Relaxed structures from a DFT study of CH2NH2 adsorbed on Ni/Si-terminated NiSi(111)

They can include metastable forms and reference structures, such as a clean host or a free molecule. Learned potentials proposed many of the starting structures, and made any amorphous part.

A slab (CH4NNi42Si48), relaxed in rev-vdW-DF2 with the first 51 atoms held:
96
Lattice="12.2077 0 0 -3.6401 9.4845 0 0 0 25" pbc="T T F"
Si 10.925 0.632 6
Si 5.643 3.794 6
Si 0.36 6.955 6
Ni 10.224 2.833 6.214
Ni 4.942 5.995 6.214
Ni -0.341 9.156 6.214
Si 5.426 0.475 6.349
Si 0.144 3.637 6.349
Si 7.069 6.798 6.349
Si 1.746 1.488 6.425
Si 8.671 4.65 6.425
Si 3.389 7.811 6.425
Ni 3.874 2.291 6.56
Ni -1.409 5.453 6.56
Ni 5.516 8.614 6.56
Si 8.455 1.331 6.774
Si 3.172 4.492 6.774
Si -2.11 7.654 6.774
Ni 6.365 2.25 7.511
Ni 1.083 5.412 7.511
Ni 8.008 8.573 7.511
Ni -0.119 1.743 7.78
Ni 6.806 4.905 7.78
Ni 1.523 8.066 7.78
Si 9.998 2.662 8.517
Si 4.716 5.824 8.517
Si -0.567 8.985 8.517
Ni 2.372 1.702 8.731
Ni 9.297 4.863 8.731
Ni 4.015 8.025 8.731
Si 6.102 0.357 8.942
Si 4.499 2.505 8.866
Si 0.82 3.518 8.942
Si -0.783 5.667 8.866
Si 7.745 6.68 8.942
Si 6.142 8.828 8.866
Ni 8.229 1.16 9.077
Ni 2.947 4.321 9.077
Ni -2.336 7.483 9.077
Si 0.603 0.2 9.291
Si 7.528 3.361 9.291
Si 2.246 6.522 9.291
Ni 10.721 1.119 10.028
Ni 5.438 4.28 10.028
Ni 0.156 7.441 10.028
Ni 4.236 0.612 10.296
Ni -1.046 3.773 10.296
Ni 5.879 6.934 10.296
Si 2.147 1.531 11.033
Si 9.072 4.692 11.033
Si 3.789 7.854 11.033
Ni 6.723 0.567 11.235
Ni 8.38 6.88 11.212
Ni 1.422 3.726 11.275
Si 8.861 1.346 11.416
Si 3.573 4.483 11.418
Si -1.698 7.68 11.414
Si 5.186 2.365 11.525
Si -0.114 5.544 11.462
Si 6.82 8.688 11.473
Ni 0.385 0.007 11.573
Ni 7.321 3.181 11.585
Ni 2.025 6.326 11.583
Si -0.318 2.218 11.761
Si 6.61 5.393 11.768
Si 1.33 8.55 11.789
Ni 4.478 6.28 12.527
Ni 9.747 3.135 12.595
Ni -0.786 9.463 12.555
Ni -2.002 5.781 12.833
Ni 4.934 8.902 12.83
Ni 3.298 2.603 12.887
Si 6.579 0.271 13.631
Si 8.187 6.616 13.592
Si 1.235 3.41 13.684
Ni 0.441 5.651 13.692
Ni 7.365 8.824 13.706
Ni 5.793 2.526 13.779
Ni -0.496 1.809 13.919
Ni 6.413 5.019 13.933
Si 2.579 6.338 13.934
Si -2.704 9.477 13.936
Si 9.484 1.185 13.98
Si 4.225 4.393 14.039
Si -1.041 7.539 14.014
Ni 1.163 8.171 13.982
Si 7.953 3.229 14.077
Si 4.238 0.905 14.247
Si -1.142 4.09 14.224
Si 5.834 7.207 14.235
N 8.754 3.931 15.84
H 8.35 4.879 15.857
C 10.246 4.005 15.985
H 10.591 3.101 16.503
H 8.322 3.406 16.613
H -1.692 4.882 16.592

A slab (CH4NNi42Si48), relaxed in rev-vdW-DF2 with the first 51 atoms held:
96
Lattice="12.2077 0 0 -3.6401 9.4845 0 0 0 25" pbc="T T F"
Si 10.925 0.632 6
Si 5.643 3.794 6
Si 0.36 6.955 6
Ni 10.224 2.833 6.214
Ni 4.942 5.995 6.214
Ni -0.341 9.156 6.214
Si 5.426 0.475 6.349
Si 0.144 3.637 6.349
Si 7.069 6.798 6.349
Si 1.746 1.488 6.425
Si 8.671 4.65 6.425
Si 3.389 7.811 6.425
Ni 3.874 2.291 6.56
Ni -1.409 5.453 6.56
Ni 5.516 8.614 6.56
Si 8.455 1.331 6.774
Si 3.172 4.492 6.774
Si -2.11 7.654 6.774
Ni 6.365 2.25 7.511
Ni 1.083 5.412 7.511
Ni 8.008 8.573 7.511
Ni -0.119 1.743 7.78
Ni 6.806 4.905 7.78
Ni 1.523 8.066 7.78
Si 9.998 2.662 8.517
Si 4.716 5.824 8.517
Si -0.567 8.985 8.517
Ni 2.372 1.702 8.731
Ni 9.297 4.863 8.731
Ni 4.015 8.025 8.731
Si 6.102 0.357 8.942
Si 4.499 2.505 8.866
Si 0.82 3.518 8.942
Si -0.783 5.667 8.866
Si 7.745 6.68 8.942
Si 6.142 8.828 8.866
Ni 8.229 1.16 9.077
Ni 2.947 4.321 9.077
Ni -2.336 7.483 9.077
Si 0.603 0.2 9.291
Si 7.528 3.361 9.291
Si 2.246 6.522 9.291
Ni 10.721 1.119 10.028
Ni 5.438 4.28 10.028
Ni 0.156 7.441 10.028
Ni 4.236 0.612 10.296
Ni -1.046 3.773 10.296
Ni 5.879 6.934 10.296
Si 2.147 1.531 11.033
Si 9.072 4.692 11.033
Si 3.789 7.854 11.033
Ni 6.725 0.561 11.221
Ni 1.418 3.719 11.249
Ni 8.367 6.876 11.227
Si 8.862 1.369 11.408
Si 3.57 4.506 11.414
Si -1.7 7.684 11.403
Si 5.163 2.369 11.503
Si -0.12 5.545 11.456
Si 6.807 8.69 11.469
Ni -3.257 9.468 11.545
Ni 7.307 3.171 11.578
Ni 2.02 6.335 11.579
Si -0.334 2.199 11.844
Si 6.6 5.386 11.801
Si 1.327 8.557 11.796
Ni 4.482 6.306 12.54
Ni -0.795 9.476 12.535
Ni 9.752 3.159 12.629
Ni -2.018 5.831 12.826
Ni 4.917 8.931 12.838
Ni 3.261 2.631 12.869
Si 6.548 0.324 13.622
Si 1.223 3.512 13.607
Si 8.177 6.616 13.629
Ni 5.703 2.55 13.729
Ni 0.442 5.742 13.672
Ni 7.365 8.847 13.689
Si 0.925 0.071 13.895
Si 9.48 1.216 13.948
Si 7.822 3.266 13.941
Si 2.583 6.404 13.939
Si 4.189 4.425 14.034
Ni 6.392 5.058 14
Si -1.065 7.597 14.026
Ni 1.145 8.217 13.992
Ni -0.519 1.929 14.095
Si -1.169 4.255 14.24
Si 4.181 0.93 14.256
Si 5.819 7.257 14.252
N -0.684 2.486 16.13
C -1.408 3.8 16.094
H 9.733 3.619 16.293
H 0.271 2.606 16.476
H 11.058 1.799 16.73
H -1.032 4.52 16.836

A slab (CH4NNi42Si48), relaxed in rev-vdW-DF2 with the first 51 atoms held:
96
Lattice="12.2077 0 0 -3.6401 9.4845 0 0 0 25" pbc="T T F"
Si 10.925 0.632 6
Si 5.643 3.794 6
Si 0.36 6.955 6
Ni 10.224 2.833 6.214
Ni 4.942 5.995 6.214
Ni -0.341 9.156 6.214
Si 5.426 0.475 6.349
Si 0.144 3.637 6.349
Si 7.069 6.798 6.349
Si 1.746 1.488 6.425
Si 8.671 4.65 6.425
Si 3.389 7.811 6.425
Ni 3.874 2.291 6.56
Ni -1.409 5.453 6.56
Ni 5.516 8.614 6.56
Si 8.455 1.331 6.774
Si 3.172 4.492 6.774
Si -2.11 7.654 6.774
Ni 6.365 2.25 7.511
Ni 1.083 5.412 7.511
Ni 8.008 8.573 7.511
Ni -0.119 1.743 7.78
Ni 6.806 4.905 7.78
Ni 1.523 8.066 7.78
Si 9.998 2.662 8.517
Si 4.716 5.824 8.517
Si -0.567 8.985 8.517
Ni 2.372 1.702 8.731
Ni 9.297 4.863 8.731
Ni 4.015 8.025 8.731
Si 6.102 0.357 8.942
Si 4.499 2.505 8.866
Si 0.82 3.518 8.942
Si -0.783 5.667 8.866
Si 7.745 6.68 8.942
Si 6.142 8.828 8.866
Ni 8.229 1.16 9.077
Ni 2.947 4.321 9.077
Ni -2.336 7.483 9.077
Si 0.603 0.2 9.291
Si 7.528 3.361 9.291
Si 2.246 6.522 9.291
Ni 10.721 1.119 10.028
Ni 5.438 4.28 10.028
Ni 0.156 7.441 10.028
Ni 4.236 0.612 10.296
Ni -1.046 3.773 10.296
Ni 5.879 6.934 10.296
Si 2.147 1.531 11.033
Si 9.072 4.692 11.033
Si 3.789 7.854 11.033
Ni 6.732 0.556 11.232
Ni 1.443 3.731 11.234
Ni 8.343 6.886 11.281
Si 8.87 1.363 11.412
Si 3.58 4.516 11.408
Si -1.712 7.648 11.419
Si 5.183 2.371 11.455
Si -0.101 5.525 11.531
Si 6.814 8.707 11.459
Ni 0.382 0.008 11.59
Ni 7.319 3.168 11.571
Ni 2.036 6.334 11.566
Si -0.305 2.233 11.79
Si 6.6 5.378 11.777
Si 1.313 8.548 11.778
Ni -0.806 9.445 12.533
Ni 9.789 3.15 12.56
Ni 4.44 6.3 12.632
Ni 3.296 2.569 12.811
Ni 4.926 8.946 12.814
Ni -1.987 5.772 12.894
Si 6.543 0.254 13.616
Si 1.328 3.489 13.64
Ni 5.762 2.489 13.67
Si 8.152 6.586 13.692
Ni 7.356 8.827 13.694
Ni 0.531 5.724 13.781
Si 0.927 0.025 13.946
Si 7.88 3.198 13.932
Si 4.239 4.302 13.933
Si 9.533 1.225 14.003
Ni -0.465 1.871 13.982
Ni 6.417 4.996 13.955
Si 2.652 6.605 14.034
Si -1.08 7.569 14.044
Ni 1.089 8.239 13.966
Si 4.185 0.934 14.236
Si 5.773 7.27 14.249
Si -1.025 4.087 14.25
N 3.502 6.776 15.887
C 4.856 7.425 15.958
H 4.703 8.499 16.136
H 3.569 5.801 16.212
H 2.822 7.261 16.487
H 5.429 7.005 16.797

A slab (CH4NNi42Si48), relaxed in rev-vdW-DF2 with the first 51 atoms held:
96
Lattice="12.2077 0 0 -3.6401 9.4845 0 0 0 25" pbc="T T F"
Si 10.925 0.632 6
Si 5.643 3.794 6
Si 0.36 6.955 6
Ni 10.224 2.833 6.214
Ni 4.942 5.995 6.214
Ni -0.341 9.156 6.214
Si 5.426 0.475 6.349
Si 0.144 3.637 6.349
Si 7.069 6.798 6.349
Si 1.746 1.488 6.425
Si 8.671 4.65 6.425
Si 3.389 7.811 6.425
Ni 3.874 2.291 6.56
Ni -1.409 5.453 6.56
Ni 5.516 8.614 6.56
Si 8.455 1.331 6.774
Si 3.172 4.492 6.774
Si -2.11 7.654 6.774
Ni 6.365 2.25 7.511
Ni 1.083 5.412 7.511
Ni 8.008 8.573 7.511
Ni -0.119 1.743 7.78
Ni 6.806 4.905 7.78
Ni 1.523 8.066 7.78
Si 9.998 2.662 8.517
Si 4.716 5.824 8.517
Si -0.567 8.985 8.517
Ni 2.372 1.702 8.731
Ni 9.297 4.863 8.731
Ni 4.015 8.025 8.731
Si 6.102 0.357 8.942
Si 4.499 2.505 8.866
Si 0.82 3.518 8.942
Si -0.783 5.667 8.866
Si 7.745 6.68 8.942
Si 6.142 8.828 8.866
Ni 8.229 1.16 9.077
Ni 2.947 4.321 9.077
Ni -2.336 7.483 9.077
Si 0.603 0.2 9.291
Si 7.528 3.361 9.291
Si 2.246 6.522 9.291
Ni 10.721 1.119 10.028
Ni 5.438 4.28 10.028
Ni 0.156 7.441 10.028
Ni 4.236 0.612 10.296
Ni -1.046 3.773 10.296
Ni 5.879 6.934 10.296
Si 2.147 1.531 11.033
Si 9.072 4.692 11.033
Si 3.789 7.854 11.033
Ni 1.457 3.72 11.226
Ni 8.367 6.894 11.236
Ni 6.701 0.566 11.288
Si 8.854 1.322 11.418
Si 3.592 4.525 11.416
Si -1.711 7.677 11.393
Si 5.174 2.389 11.454
Si -0.095 5.531 11.454
Si 6.834 8.688 11.525
Ni 0.398 0.026 11.587
Ni 7.309 3.171 11.592
Ni 2.039 6.327 11.57
Si -0.324 2.234 11.772
Si 6.621 5.396 11.791
Si 1.325 8.536 11.776
Ni 9.758 3.119 12.524
Ni 4.509 6.31 12.564
Ni -0.86 9.448 12.623
Ni 3.286 2.621 12.818
Ni -1.982 5.718 12.803
Ni 4.954 8.922 12.887
Si 1.256 3.417 13.606
Si 8.269 6.662 13.642
Si 6.545 0.237 13.701
Ni 5.725 2.491 13.696
Ni 0.478 5.65 13.673
Ni 7.457 8.883 13.779
Ni -0.55 1.904 13.942
Si 7.867 3.182 13.945
Si 2.596 6.359 13.934
Si -1.042 7.452 13.905
Si 9.494 1.24 14.042
Si 4.263 4.39 14.009
Ni 6.473 5.025 13.984
Ni 1.128 8.159 13.966
Si 1.017 0.249 14.138
Si 4.167 0.914 14.155
Si -1.099 4.08 14.233
Si 5.913 7.241 14.25
N 3.187 1.192 15.84
H 3.017 2.21 15.828
C 1.868 0.471 15.912
H -1.581 8.959 16.335
H 1.195 1.022 16.586
H 3.773 0.988 16.662

A slab (CH4NNi42Si48), relaxed in rev-vdW-DF2 with the first 51 atoms held:
96
Lattice="12.2077 0 0 -3.6401 9.4845 0 0 0 25" pbc="T T F"
Si 10.925 0.632 6
Si 5.643 3.794 6
Si 0.36 6.955 6
Ni 10.224 2.833 6.214
Ni 4.942 5.995 6.214
Ni -0.341 9.156 6.214
Si 5.426 0.475 6.349
Si 0.144 3.637 6.349
Si 7.069 6.798 6.349
Si 1.746 1.488 6.425
Si 8.671 4.65 6.425
Si 3.389 7.811 6.425
Ni 3.874 2.291 6.56
Ni -1.409 5.453 6.56
Ni 5.516 8.614 6.56
Si 8.455 1.331 6.774
Si 3.172 4.492 6.774
Si -2.11 7.654 6.774
Ni 6.365 2.25 7.511
Ni 1.083 5.412 7.511
Ni 8.008 8.573 7.511
Ni -0.119 1.743 7.78
Ni 6.806 4.905 7.78
Ni 1.523 8.066 7.78
Si 9.998 2.662 8.517
Si 4.716 5.824 8.517
Si -0.567 8.985 8.517
Ni 2.372 1.702 8.731
Ni 9.297 4.863 8.731
Ni 4.015 8.025 8.731
Si 6.102 0.357 8.942
Si 4.499 2.505 8.866
Si 0.82 3.518 8.942
Si -0.783 5.667 8.866
Si 7.745 6.68 8.942
Si 6.142 8.828 8.866
Ni 8.229 1.16 9.077
Ni 2.947 4.321 9.077
Ni -2.336 7.483 9.077
Si 0.603 0.2 9.291
Si 7.528 3.361 9.291
Si 2.246 6.522 9.291
Ni 10.721 1.119 10.028
Ni 5.438 4.28 10.028
Ni 0.156 7.441 10.028
Ni 4.236 0.612 10.296
Ni -1.046 3.773 10.296
Ni 5.879 6.934 10.296
Si 2.147 1.531 11.033
Si 9.072 4.692 11.033
Si 3.789 7.854 11.033
Ni 6.723 0.568 11.238
Ni 8.385 6.882 11.206
Ni 1.42 3.727 11.284
Si 8.857 1.341 11.406
Si 3.572 4.482 11.416
Si -1.694 7.682 11.417
Si 5.196 2.367 11.522
Si -0.114 5.551 11.462
Si 6.825 8.686 11.469
Ni 0.389 0.004 11.576
Ni 7.328 3.19 11.596
Ni 2.024 6.328 11.587
Si -0.314 2.213 11.756
Si 6.612 5.396 11.765
Si 1.333 8.552 11.791
Ni 4.475 6.279 12.521
Ni 9.728 3.121 12.588
Ni -0.779 9.466 12.559
Ni -2.006 5.786 12.841
Ni 4.939 8.892 12.819
Ni 3.313 2.598 12.883
Si 6.601 0.293 13.637
Si 8.181 6.617 13.583
Si 1.263 3.392 13.698
Ni 0.445 5.648 13.706
Ni 7.367 8.825 13.702
Ni 5.815 2.537 13.776
Ni -0.501 1.808 13.923
Ni 6.397 5.029 13.92
Si 2.588 6.343 13.935
Si -2.702 9.476 13.938
Si 9.476 1.173 13.969
Si 4.224 4.392 14.042
Si -1.034 7.549 14.023
Ni 1.174 8.175 13.985
Si -1.115 4.07 14.122
Si 4.26 0.911 14.243
Si 7.977 3.287 14.165
Si 5.828 7.21 14.233
C 8.765 3.892 15.882
N 10.277 3.94 15.905
H 8.407 4.91 16.079
H 10.649 3.06 16.289
H -1.596 4.704 16.508
H 8.415 3.234 16.692
